Relaxed structures from a DFT study of In at the coincidence interface of Cu(111) with O-terminated α-quartz SiO2(0001)

They can include metastable forms and reference structures, such as a clean host or a free molecule. Learned potentials proposed many of the starting structures, and made any amorphous part.

A periodic cell (Cu86InO36Si15), relaxed in r2SCAN with the first 21 atoms held:
138
Lattice="7.585 4.3792 0 -7.585 4.3792 0 0.9284 1.6236 25.1475" pbc="T T T"
Si -5.202 5.273 21.644
Si -0.145 5.273 21.644
Si 4.911 5.273 21.644
O -0.626 3.957 22.442
O 4.431 3.957 22.442
O 1.903 8.336 22.442
O -5.014 6.44 22.781
O 0.042 6.44 22.781
O 5.099 6.44 22.781
Cu -2.304 3.803 23.806
Cu 2.752 3.803 23.806
Cu 0.224 8.182 23.806
Cu 0.218 3.717 24.172
Cu -6.228 5.935 24.248
Cu -3.625 5.899 24.156
Cu -1.172 5.935 24.248
Cu 1.432 5.899 24.156
Cu 3.885 5.936 24.248
Cu 6.489 5.899 24.156
Cu -2.31 8.096 24.172
Cu 2.747 8.097 24.172
Cu -2.057 1.429 0.998
Cu 0.504 1.445 1.013
Cu -3.326 3.592 0.991
Cu 1.73 3.59 0.988
Cu -4.584 5.809 0.998
Cu -2.022 5.826 1.01
Cu 0.473 5.808 0.996
Cu 3.033 5.826 1.01
Cu -0.799 7.967 0.985
Cu -5.832 3.6 1.066
Cu -0.776 3.598 1.068
Cu 4.277 3.601 1.07
Cu -4.571 2.909 3.098
Cu -2.063 2.905 3.079
Cu 0.483 2.902 3.103
Cu 2.987 2.907 3.079
Cu -5.841 5.099 3.071
Cu -3.314 5.099 3.06
Cu -0.787 5.098 3.069
Cu 1.737 5.094 3.057
Cu 4.263 5.104 3.072
Cu 6.792 5.092 3.057
Cu -2.049 7.288 3.094
Cu 0.464 7.287 3.067
Cu -0.805 2.182 5.131
Cu -4.575 4.402 5.137
Cu -2.059 4.39 5.13
Cu 0.467 4.386 5.135
Cu 2.98 4.394 5.13
Cu 5.507 4.4 5.129
Cu -3.337 6.585 5.128
Cu -0.795 6.579 5.126
Cu 1.727 6.581 5.116
Cu 0.467 8.773 5.119
Cu 1.734 2.189 5.157
Cu 4.264 6.582 5.156
Cu 1.741 8.076 7.149
Cu 0.453 1.482 7.209
Cu -0.806 3.646 7.166
Cu -3.308 3.696 7.224
Cu 1.719 3.661 7.215
Cu 4.219 3.697 7.184
Cu -4.584 5.877 7.244
Cu -2.078 5.881 7.162
Cu 0.463 5.866 7.173
Cu 2.98 5.877 7.184
Cu 5.504 5.871 7.245
Cu -0.82 8.081 7.153
Cu -0.837 5.093 9.142
Cu 0.462 7.391 9.141
Cu 1.712 5.138 9.245
Cu -5.886 5.161 9.248
Cu -2.122 7.391 9.17
Cu 2.987 7.37 9.205
Cu -2.06 2.971 9.344
Cu 0.429 2.961 9.284
Cu 3.002 2.98 9.348
Cu -3.296 5.205 9.334
Cu 4.193 5.163 9.277
Cu 6.771 5.179 9.312
Cu -0.866 6.586 10.954
Cu 1.705 2.23 11.24
Cu -4.656 4.463 11.221
Cu 5.465 4.455 11.242
Cu 1.702 6.665 11.193
Cu 0.38 4.512 11.259
Cu 4.184 6.605 11.257
Cu 0.419 8.819 11.348
Cu -2.14 4.407 11.439
Cu -0.827 2.27 11.502
Cu 2.933 4.453 11.454
Cu -3.32 6.665 11.543
Cu 1.039 3.346 13.329
In -0.142 6.576 13.284
O -0.075 8.643 13.349
O -2.693 4.153 13.415
Cu 3.255 7.673 13.351
O 2.619 4.274 13.459
O -2.558 6.764 13.464
O -0.511 2.404 13.576
O 1.832 6.752 14.169
Si -2.604 5.447 14.38
Si 7.469 5.457 14.423
Si 2.478 5.342 14.661
O -1.042 5.535 15.076
O -6.229 5.725 15.095
O 3.92 5.692 15.27
O 6.457 5.084 15.634
O -3.674 5.275 15.582
O 1.413 4.755 15.755
Si -0.032 5.189 16.348
Si -5.151 5.38 16.252
Si 5.029 5.255 16.356
O 4.555 3.865 17.02
O 2.005 8.374 16.967
O -0.645 3.918 17.078
O 0.107 6.521 17.243
O -5.08 6.566 17.34
O 5.099 6.428 17.458
Si 1.016 7.632 18.019
Si 3.506 3.222 18.078
Si -1.59 3.185 18.164
O 2.583 4.374 18.723
O 0.026 8.718 18.695
O -2.563 4.296 18.794
O 1.917 6.892 19.129
O -0.617 2.499 19.241
O -3.197 6.841 19.189
Si 2.4 5.525 19.849
Si -2.678 5.484 19.889
Si 7.451 5.466 19.86
O -6.273 5.722 20.522
O -1.227 5.753 20.533
O 3.829 5.781 20.549
O 1.286 5.043 20.908
O 6.341 4.98 20.921
O -3.749 5.01 20.984

A periodic cell (Cu86InO36Si15), relaxed in r2SCAN with the first 21 atoms held:
138
Lattice="7.585 4.3792 0 -7.585 4.3792 0 0.9284 1.6236 25.1475" pbc="T T T"
Si -5.202 5.273 21.644
Si -0.145 5.273 21.644
Si 4.911 5.273 21.644
O -0.626 3.957 22.442
O 4.431 3.957 22.442
O 1.903 8.336 22.442
O -5.014 6.44 22.781
O 0.042 6.44 22.781
O 5.099 6.44 22.781
Cu -2.304 3.803 23.806
Cu 2.752 3.803 23.806
Cu 0.224 8.182 23.806
Cu 0.218 3.717 24.172
Cu -6.228 5.935 24.248
Cu -3.625 5.899 24.156
Cu -1.172 5.935 24.248
Cu 1.432 5.899 24.156
Cu 3.885 5.936 24.248
Cu 6.489 5.899 24.156
Cu -2.31 8.096 24.172
Cu 2.747 8.097 24.172
Cu -2.065 1.414 1
Cu 0.493 1.431 1.018
Cu -3.335 3.573 0.984
Cu 1.722 3.575 0.986
Cu -4.594 5.793 1.001
Cu -2.034 5.809 1.019
Cu 0.463 5.793 1.002
Cu 3.021 5.809 1.02
Cu -0.806 7.953 0.984
Cu -5.843 3.586 1.072
Cu -0.786 3.585 1.069
Cu 4.27 3.584 1.071
Cu -2.082 2.88 3.075
Cu 0.466 2.882 3.101
Cu 2.975 2.88 3.08
Cu -5.864 5.076 3.078
Cu -3.336 5.066 3.063
Cu -0.804 5.072 3.079
Cu 1.72 5.067 3.067
Cu 4.252 5.073 3.078
Cu 6.777 5.067 3.062
Cu -2.062 7.259 3.102
Cu 0.445 7.261 3.079
Cu 2.994 7.259 3.1
Cu -0.83 2.162 5.128
Cu -4.622 4.359 5.139
Cu -2.088 4.351 5.133
Cu 2.967 4.353 5.134
Cu 5.499 4.356 5.147
Cu -3.357 6.537 5.13
Cu 1.696 6.542 5.131
Cu 4.237 6.54 5.149
Cu 0.434 8.736 5.134
Cu 1.706 2.165 5.156
Cu 0.443 4.356 5.154
Cu -0.818 6.536 5.152
Cu 0.418 1.448 7.19
Cu -3.377 3.644 7.193
Cu -0.842 3.631 7.192
Cu 1.707 3.642 7.224
Cu 4.217 3.624 7.183
Cu -4.633 5.83 7.225
Cu -2.105 5.815 7.188
Cu 0.433 5.822 7.237
Cu 2.947 5.824 7.18
Cu 5.486 5.825 7.219
Cu -0.832 8 7.207
Cu 1.675 8.015 7.186
Cu 0.405 2.923 9.223
Cu -5.951 5.101 9.239
Cu 4.171 5.086 9.215
Cu -2.134 7.27 9.23
Cu 2.904 7.3 9.213
Cu -2.139 2.937 9.253
Cu 2.966 2.928 9.324
Cu -3.387 5.131 9.29
Cu -0.88 5.088 9.25
Cu 1.702 5.128 9.325
Cu 6.739 5.087 9.262
Cu 0.43 7.288 9.32
Cu 1.653 2.163 11.223
Cu 5.371 4.339 11.191
Cu -4.719 4.391 11.197
Cu 0.377 4.413 11.239
Cu -0.891 6.54 11.22
Cu 4.081 6.528 11.176
Cu -2.211 4.429 11.368
Cu 2.882 4.356 11.427
Cu 0.381 8.708 11.405
Cu -3.424 6.574 11.501
Cu 1.633 6.573 11.514
In -0.971 2.194 11.739
Cu -1.518 7.696 13.322
Cu 3.521 7.692 13.295
Cu 1.132 3.299 13.406
O -2.458 4.162 13.389
O 2.696 4.221 13.422
O 0.025 8.656 13.42
O -3.017 6.692 13.556
O 2 6.74 13.59
O -0.431 2.438 13.859
Si -2.569 5.401 14.426
Si 2.489 5.454 14.448
Si 7.547 5.411 14.569
O -1.128 5.715 15.111
O -6.167 5.636 15.225
O 3.913 5.779 15.168
O -3.637 5.028 15.594
O 1.386 5.034 15.569
O 6.423 5.002 15.658
Si -5.053 5.267 16.333
Si -0.051 5.323 16.258
Si 4.978 5.336 16.309
O -0.536 3.978 17
O 4.469 3.981 17.01
O 2.076 8.288 17.064
O 0.078 6.558 17.287
O 5.121 6.556 17.346
O -4.957 6.496 17.366
Si 3.519 3.249 18.094
Si -1.523 3.271 18.073
Si 1.005 7.619 18.081
O 2.531 4.343 18.743
O -2.491 4.387 18.721
O 0.044 8.757 18.703
O -0.61 2.531 19.176
O -3.129 6.925 19.2
O 1.856 6.868 19.219
Si 7.45 5.517 19.848
Si -2.659 5.527 19.862
Si 2.38 5.491 19.878
O -6.289 5.76 20.547
O -1.22 5.769 20.543
O 3.82 5.757 20.547
O -3.768 5.03 20.92
O 6.337 5.026 20.905
O 1.295 4.993 20.955

A periodic cell (Cu86InO36Si15), relaxed in r2SCAN with the first 21 atoms held:
138
Lattice="7.585 4.3792 0 -7.585 4.3792 0 0.9284 1.6236 25.1475" pbc="T T T"
Si -5.202 5.273 21.644
Si -0.145 5.273 21.644
Si 4.911 5.273 21.644
O -0.626 3.957 22.442
O 4.431 3.957 22.442
O 1.903 8.336 22.442
O -5.014 6.44 22.781
O 0.042 6.44 22.781
O 5.099 6.44 22.781
Cu -2.304 3.803 23.806
Cu 2.752 3.803 23.806
Cu 0.224 8.182 23.806
Cu 0.218 3.717 24.172
Cu -6.228 5.935 24.248
Cu -3.625 5.899 24.156
Cu -1.172 5.935 24.248
Cu 1.432 5.899 24.156
Cu 3.885 5.936 24.248
Cu 6.489 5.899 24.156
Cu -2.31 8.096 24.172
Cu 2.747 8.097 24.172
Cu -2.036 1.396 1.003
Cu 0.52 1.415 1.014
Cu -3.31 3.555 0.984
Cu 1.746 3.557 0.984
Cu -4.564 5.774 1.004
Cu -2.008 5.795 1.015
Cu 0.493 5.774 1.004
Cu 3.05 5.794 1.015
Cu -0.781 7.935 0.983
Cu -5.818 3.569 1.067
Cu -0.762 3.57 1.067
Cu 4.296 3.569 1.067
Cu -2.029 2.845 3.077
Cu 0.517 2.848 3.095
Cu 3.027 2.845 3.076
Cu -5.81 5.041 3.073
Cu -3.283 5.033 3.063
Cu -0.752 5.043 3.075
Cu 1.775 5.033 3.064
Cu 4.305 5.041 3.075
Cu 6.831 5.034 3.061
Cu -2.01 7.228 3.096
Cu 0.499 7.225 3.075
Cu 3.045 7.226 3.095
Cu -0.75 2.11 5.131
Cu 1.785 2.109 5.146
Cu -4.54 4.306 5.139
Cu -2.01 4.304 5.127
Cu 0.519 4.305 5.138
Cu 3.047 4.302 5.125
Cu 5.58 4.308 5.144
Cu -3.274 6.492 5.125
Cu -0.739 6.494 5.149
Cu 1.777 6.491 5.13
Cu 4.314 6.492 5.144
Cu 0.517 8.682 5.128
Cu 0.526 1.372 7.186
Cu -3.256 3.573 7.203
Cu -0.74 3.564 7.183
Cu 1.803 3.565 7.2
Cu 4.324 3.569 7.183
Cu 0.535 5.745 7.213
Cu 3.055 5.749 7.177
Cu -4.508 5.765 7.199
Cu -1.992 5.755 7.181
Cu 5.581 5.765 7.218
Cu 1.788 7.942 7.186
Cu -0.725 7.951 7.218
Cu 0.524 2.824 9.215
Cu -5.772 5.025 9.198
Cu -0.752 4.998 9.243
Cu 4.296 5.01 9.242
Cu -2.001 7.206 9.225
Cu 3.056 7.2 9.208
Cu 3.099 2.849 9.29
Cu -1.981 2.854 9.301
Cu -3.22 5.047 9.28
Cu 1.822 5.013 9.285
Cu 6.855 5.048 9.279
Cu 0.551 7.191 9.276
Cu 1.816 2.099 11.19
Cu -4.486 4.297 11.178
Cu 0.497 4.283 11.199
Cu 5.53 4.288 11.211
Cu -0.77 6.411 11.222
Cu 4.318 6.435 11.2
Cu -0.765 2.132 11.414
Cu 1.831 6.403 11.376
Cu -3.257 6.48 11.416
Cu -2.016 4.268 11.458
Cu 3.045 4.255 11.454
In 0.566 8.632 11.695
Cu 1.105 3.168 13.304
Cu 3.64 7.547 13.29
O -0.45 2.214 13.448
O -3.106 6.606 13.441
O 2.036 6.676 13.421
Cu -1.558 7.575 13.398
O -2.388 4.087 13.488
O 2.631 4.142 13.472
O 0.02 8.42 13.803
Si -2.734 5.367 14.413
Si 2.319 5.422 14.408
Si 7.384 5.453 14.566
O -1.443 5.82 15.295
O 3.607 5.828 15.312
O 1.146 1.492 15.364
O -3.948 4.996 15.418
O 1.077 5.066 15.384
O 6.161 5.25 15.579
Si -5.255 5.3 16.31
Si -0.252 5.312 16.266
Si 4.765 5.393 16.352
O -0.681 3.903 16.93
O 4.404 3.957 16.985
O 1.873 8.281 16.963
O -4.963 6.427 17.418
O 0.006 6.451 17.375
O 4.934 6.543 17.463
Si -1.606 3.233 18.086
Si 3.494 3.219 18.103
Si 0.937 7.572 18.077
O 2.509 4.321 18.744
O -2.499 4.397 18.746
O -0.004 8.7 18.74
O -0.632 2.491 19.135
O -3.126 6.938 19.209
O 1.892 6.867 19.166
Si 7.442 5.498 19.848
Si -2.659 5.541 19.877
Si 2.383 5.492 19.861
O -6.289 5.75 20.533
O 3.823 5.746 20.537
O -1.221 5.783 20.552
O -3.764 5.039 20.933
O 1.29 5.015 20.94
O 6.345 5.034 20.929

A periodic cell (Cu87InO36Si15), relaxed in r2SCAN with the first 21 atoms held:
139
Lattice="7.585 4.3792 0 -7.585 4.3792 0 0.9284 1.6236 25.1475" pbc="T T T"
Si -5.202 5.273 21.644
Si -0.145 5.273 21.644
Si 4.911 5.273 21.644
O -0.626 3.957 22.442
O 4.431 3.957 22.442
O 1.903 8.336 22.442
O -5.014 6.44 22.781
O 0.042 6.44 22.781
O 5.099 6.44 22.781
Cu -2.304 3.803 23.806
Cu 2.752 3.803 23.806
Cu 0.224 8.182 23.806
Cu 0.218 3.717 24.172
Cu -6.228 5.935 24.248
Cu -3.625 5.899 24.156
Cu -1.172 5.935 24.248
Cu 1.432 5.899 24.156
Cu 3.885 5.936 24.248
Cu 6.489 5.899 24.156
Cu -2.31 8.096 24.172
Cu 2.747 8.097 24.172
Cu -2.067 1.433 0.983
Cu 0.497 1.451 1
Cu -3.337 3.593 0.978
Cu 1.721 3.593 0.978
Cu -4.596 5.813 0.985
Cu -2.033 5.829 1.001
Cu 0.462 5.812 0.986
Cu 3.024 5.828 1.005
Cu -0.806 7.972 0.981
Cu -5.842 3.602 1.061
Cu -0.787 3.603 1.058
Cu 4.273 3.601 1.057
Cu -3.341 5.101 3.037
Cu -0.81 5.108 3.049
Cu 1.72 5.102 3.043
Cu 6.779 5.102 3.037
Cu -2.088 2.912 3.051
Cu 0.463 2.917 3.072
Cu 2.974 2.917 3.053
Cu -5.866 5.108 3.051
Cu 4.254 5.105 3.05
Cu -2.061 7.29 3.08
Cu 0.447 7.289 3.061
Cu 2.991 7.29 3.084
Cu -0.835 2.211 5.085
Cu 1.705 2.215 5.102
Cu -4.629 4.403 5.105
Cu -2.103 4.4 5.091
Cu 0.43 4.411 5.1
Cu 2.973 4.408 5.099
Cu 5.508 4.401 5.105
Cu -3.361 6.589 5.093
Cu -0.819 6.58 5.125
Cu 1.697 6.58 5.115
Cu 4.233 6.58 5.117
Cu 0.439 8.775 5.103
Cu 0.417 1.508 7.117
Cu -3.396 3.687 7.143
Cu -0.863 3.704 7.126
Cu 1.687 3.722 7.124
Cu 4.228 3.7 7.133
Cu -2.118 5.879 7.142
Cu -4.645 5.89 7.155
Cu 0.425 5.885 7.212
Cu 2.949 5.889 7.181
Cu 5.485 5.877 7.164
Cu -0.82 8.058 7.173
Cu 1.679 8.056 7.164
Cu 0.392 3.018 9.103
Cu -2.152 3.001 9.161
Cu 2.936 3.03 9.152
Cu -5.951 5.148 9.165
Cu -3.404 5.167 9.188
Cu -0.886 5.18 9.203
Cu 4.186 5.178 9.207
Cu 6.758 5.157 9.19
Cu -2.113 7.357 9.173
Cu 1.688 5.206 9.286
Cu 0.434 7.363 9.336
Cu 2.903 7.38 9.267
Cu 1.582 2.283 11.033
Cu -0.893 2.271 11.107
Cu 0.372 4.475 11.19
Cu 5.429 4.469 11.159
Cu -4.708 4.575 11.244
Cu -0.899 6.619 11.246
Cu -3.382 6.675 11.164
Cu 4.207 6.665 11.192
Cu -2.157 4.461 11.287
Cu 2.927 4.485 11.324
Cu 0.338 8.852 11.411
Cu 1.675 6.693 11.515
Cu -0.721 3.493 13.146
In 2.559 2.232 13.34
O 2.697 4.313 13.33
Cu -1.707 7.791 13.331
Cu 3.574 7.836 13.309
O -0.119 8.789 13.389
O -2.402 4.323 13.619
O 2.092 6.794 13.598
O 0.493 2.514 14.181
O -3.069 6.828 14.27
Si 2.605 5.488 14.417
Si 7.783 5.368 14.644
Si -2.42 5.445 14.797
O 4.089 5.769 15.075
O -0.889 5.712 15.204
O -5.866 5.062 15.252
O 1.622 5.079 15.648
O 6.613 5.165 15.739
O -3.352 4.881 15.997
Si 0.198 5.345 16.35
Si 5.107 5.425 16.294
Si -4.854 5.168 16.532
O -0.346 4.045 17.13
O 4.587 4.11 17.067
O -4.906 6.641 17.192
O 0.286 6.634 17.304
O 5.196 6.69 17.281
O 2.304 8.386 17.53
Si 3.555 3.339 18.047
Si -1.448 3.342 18.093
Si 1.062 7.664 18.264
O -2.43 4.443 18.733
O 2.533 4.405 18.706
O -0.001 8.774 18.74
O -0.626 2.551 19.228
O -3.167 6.94 19.169
O 1.745 6.867 19.469
Si 2.362 5.456 19.935
Si 7.441 5.539 19.882
Si -2.652 5.571 19.868
O 3.823 5.733 20.544
O -6.28 5.766 20.542
O -1.212 5.819 20.554
O 6.35 5.029 20.945
O -3.762 5.054 20.914
O 1.296 4.883 20.994

A periodic cell (Cu87O36Si15), relaxed in r2SCAN with the first 21 atoms held:
138
Lattice="7.585 4.3792 0 -7.585 4.3792 0 0.9284 1.6236 25.1475" pbc="T T T"
Si -5.202 5.273 21.644
Si -0.145 5.273 21.644
Si 4.911 5.273 21.644
O -0.626 3.957 22.442
O 4.431 3.957 22.442
O 1.903 8.336 22.442
O -5.014 6.44 22.781
O 0.042 6.44 22.781
O 5.099 6.44 22.781
Cu -2.304 3.803 23.806
Cu 2.752 3.803 23.806
Cu 0.224 8.182 23.806
Cu 0.218 3.717 24.172
Cu -6.228 5.935 24.248
Cu -3.625 5.899 24.156
Cu -1.172 5.935 24.248
Cu 1.432 5.899 24.156
Cu 3.885 5.936 24.248
Cu 6.489 5.899 24.156
Cu -2.31 8.096 24.172
Cu 2.747 8.097 24.172
Cu -2.066 1.409 1.004
Cu 0.49 1.425 1.025
Cu -3.335 3.57 0.989
Cu 1.723 3.571 0.992
Cu -4.595 5.789 1.01
Cu -2.037 5.803 1.024
Cu 0.463 5.788 1.008
Cu 3.019 5.805 1.026
Cu -0.807 7.948 0.989
Cu -5.845 3.583 1.077
Cu -0.787 3.58 1.074
Cu 4.268 3.58 1.076
Cu -2.084 2.87 3.083
Cu 0.465 2.872 3.111
Cu 2.972 2.872 3.099
Cu -5.868 5.068 3.094
Cu -3.339 5.058 3.079
Cu -0.806 5.061 3.088
Cu 1.719 5.061 3.083
Cu 4.247 5.065 3.087
Cu 6.772 5.056 3.075
Cu -2.068 7.246 3.108
Cu 0.443 7.251 3.091
Cu 2.988 7.254 3.109
Cu -0.831 2.145 5.139
Cu -2.091 4.333 5.146
Cu 1.704 2.152 5.183
Cu 0.443 4.34 5.165
Cu 2.964 4.343 5.16
Cu 5.486 4.332 5.152
Cu -4.627 4.35 5.164
Cu -3.363 6.521 5.16
Cu -0.827 6.517 5.16
Cu 1.695 6.537 5.154
Cu 4.228 6.53 5.152
Cu 0.428 8.72 5.154
Cu 0.416 1.43 7.217
Cu -3.386 3.627 7.21
Cu -0.834 3.607 7.204
Cu 4.194 3.6 7.228
Cu -2.114 5.79 7.211
Cu 0.428 5.809 7.236
Cu 2.94 5.82 7.209
Cu 5.466 5.793 7.197
Cu -0.853 7.976 7.213
Cu 1.668 8.018 7.23
Cu 1.7 3.625 7.257
Cu -4.649 5.815 7.28
Cu -2.139 2.894 9.209
Cu -0.859 5.062 9.249
Cu 4.157 5.062 9.248
Cu 6.724 5.055 9.235
Cu 0.439 2.896 9.285
Cu -3.387 5.102 9.32
Cu 1.685 5.108 9.337
Cu -2.158 7.243 9.261
Cu 0.423 7.277 9.318
Cu 2.9 7.292 9.267
Cu -5.963 5.119 9.362
Cu 2.919 2.863 9.453
Cu -0.909 2.149 11.183
Cu 5.426 4.361 11.207
Cu -0.886 6.502 11.226
Cu 4.197 6.549 11.208
Cu -2.144 4.33 11.314
Cu -4.675 4.404 11.273
Cu 0.364 4.379 11.283
Cu 2.942 4.374 11.377
Cu 0.36 8.725 11.378
Cu 1.668 6.573 11.477
Cu 1.591 2.196 11.628
Cu -3.378 6.534 11.57
O 2.638 4.081 13.196
Cu -0.83 3.334 13.311
Cu -1.514 7.654 13.319
O 0.082 8.505 13.329
Cu 3.56 7.629 13.359
O 0.591 2.267 13.524
O 2.046 6.622 13.471
O -3.009 6.649 13.63
O -2.434 4.112 13.692
Si 2.506 5.255 14.256
Si 7.845 5.322 14.401
Si -2.504 5.469 14.6
O 3.928 5.661 15.004
O -1.015 5.813 15.139
O -6.027 5.118 15.32
O 6.508 5.311 15.347
O 1.441 4.911 15.436
O -3.457 5.112 15.84
Si 5.081 5.437 16.122
Si 0.128 5.392 16.225
Si -4.93 5.31 16.47
O 4.684 4.117 16.983
O -0.427 4.151 17.087
O 0.43 6.703 17.107
O 5.206 6.715 17.102
O 2.639 2.39 17.155
O 2.371 8.519 17.529
Si -1.474 3.329 18.01
Si 3.627 3.377 17.983
Si 1.133 7.7 18.164
O -2.465 4.364 18.74
O 2.65 4.453 18.688
O 0.014 8.735 18.695
O -0.62 2.494 19.094
O -3.11 6.906 19.069
O 1.77 6.867 19.37
Si -2.653 5.545 19.827
Si 7.438 5.513 19.825
Si 2.378 5.484 19.909
O -1.226 5.79 20.549
O -6.31 5.748 20.551
O 3.799 5.782 20.594
O 1.284 4.911 20.948
O 6.322 5.037 20.886
O -3.777 5.085 20.89

A periodic cell (Cu87InO36Si15), relaxed in r2SCAN with the first 21 atoms held:
139
Lattice="7.585 4.3792 0 -7.585 4.3792 0 0.9284 1.6236 25.1475" pbc="T T T"
Si -5.202 5.273 21.644
Si -0.145 5.273 21.644
Si 4.911 5.273 21.644
O -0.626 3.957 22.442
O 4.431 3.957 22.442
O 1.903 8.336 22.442
O -5.014 6.44 22.781
O 0.042 6.44 22.781
O 5.099 6.44 22.781
Cu -2.304 3.803 23.806
Cu 2.752 3.803 23.806
Cu 0.224 8.182 23.806
Cu 0.218 3.717 24.172
Cu -6.228 5.935 24.248
Cu -3.625 5.899 24.156
Cu -1.172 5.935 24.248
Cu 1.432 5.899 24.156
Cu 3.885 5.936 24.248
Cu 6.489 5.899 24.156
Cu -2.31 8.096 24.172
Cu 2.747 8.097 24.172
Cu -2.05 1.419 0.989
Cu 0.51 1.437 1.002
Cu -3.322 3.58 0.977
Cu 1.734 3.579 0.977
Cu -4.58 5.799 0.991
Cu -2.02 5.816 1.003
Cu 0.479 5.798 0.99
Cu 3.039 5.817 1.005
Cu -0.793 7.957 0.981
Cu -5.83 3.591 1.059
Cu -0.771 3.59 1.056
Cu 4.284 3.589 1.058
Cu -3.313 5.078 3.042
Cu -0.779 5.084 3.049
Cu 1.753 5.078 3.045
Cu 6.805 5.072 3.043
Cu -2.054 2.889 3.051
Cu 0.494 2.889 3.074
Cu 2.999 2.892 3.055
Cu -5.839 5.083 3.057
Cu 4.283 5.082 3.054
Cu -2.038 7.265 3.081
Cu 0.475 7.266 3.062
Cu 3.022 7.272 3.079
Cu -0.787 2.168 5.087
Cu 1.747 2.174 5.116
Cu -4.587 4.374 5.119
Cu -2.056 4.368 5.089
Cu 0.485 4.373 5.097
Cu 3.02 4.37 5.103
Cu 5.542 4.358 5.12
Cu -0.781 6.547 5.119
Cu -3.331 6.554 5.1
Cu 1.75 6.556 5.106
Cu 4.284 6.553 5.113
Cu 0.477 8.734 5.112
Cu 0.472 1.443 7.135
Cu -3.329 3.659 7.15
Cu -0.792 3.65 7.102
Cu 1.76 3.667 7.14
Cu -2.079 5.844 7.129
Cu 4.271 3.642 7.171
Cu -4.6 5.848 7.202
Cu 0.497 5.847 7.163
Cu 3.025 5.848 7.156
Cu 5.546 5.822 7.163
Cu -0.779 8.003 7.194
Cu 1.732 8.02 7.183
Cu -2.056 2.939 9.138
Cu 0.473 2.934 9.098
Cu -0.821 5.138 9.105
Cu -5.893 5.094 9.231
Cu -3.334 5.136 9.226
Cu 4.261 5.106 9.212
Cu 6.815 5.095 9.226
Cu 1.796 5.168 9.219
Cu -2.061 7.284 9.228
Cu 2.992 7.33 9.232
Cu 3.004 2.966 9.256
Cu 0.493 7.3 9.332
Cu 0.466 4.437 11.004
Cu 1.664 2.21 11.136
Cu -0.811 2.236 11.155
Cu -2.082 4.362 11.219
Cu 5.505 4.394 11.189
Cu 4.303 6.566 11.153
Cu -4.61 4.484 11.251
Cu -0.811 6.515 11.254
Cu -3.322 6.578 11.335
Cu 2.992 4.386 11.406
Cu 1.778 6.647 11.419
Cu 0.419 8.795 11.459
Cu -3.612 3.385 13.221
In -0.21 4.066 13.303
Cu -1.615 7.647 13.338
Cu 2.546 2.308 13.364
O 2.633 4.361 13.388
O 2.266 6.957 13.41
O -0.051 8.628 13.441
O -3.084 6.579 13.772
O 0.64 2.338 14.084
O -2.105 4.072 14.244
Si 2.358 5.629 14.321
Si 7.566 5.343 14.634
Si -2.686 5.453 14.869
O 0.843 5.296 15.014
O 6.02 5.397 15.164
O 3.422 5.87 15.517
O -4.03 4.995 15.61
O -1.536 6.091 15.824
O 0.927 9.375 15.907
Si 4.826 5.528 16.251
Si -0.103 5.54 16.35
Si -5.239 5.288 16.622
O -0.353 4.121 17.077
O 4.59 4.146 17.062
O 2.555 2.406 17.188
O 0.577 6.66 17.244
O 5.208 6.735 17.239
O 2.397 8.569 17.791
Si 3.537 3.386 18.039
Si -1.424 3.363 18.056
Si 1.136 7.715 18.328
O -2.392 4.467 18.706
O 2.554 4.479 18.711
O -0.042 8.731 18.751
O -3.194 6.933 19.13
O -0.582 2.544 19.155
O 1.713 6.891 19.563
Si 7.438 5.536 19.86
Si -2.659 5.579 19.85
Si 2.357 5.478 19.969
O -6.288 5.753 20.538
O -1.221 5.823 20.556
O 3.817 5.759 20.569
O -3.766 5.059 20.899
O 6.34 5.059 20.927
O 1.295 4.859 21.006
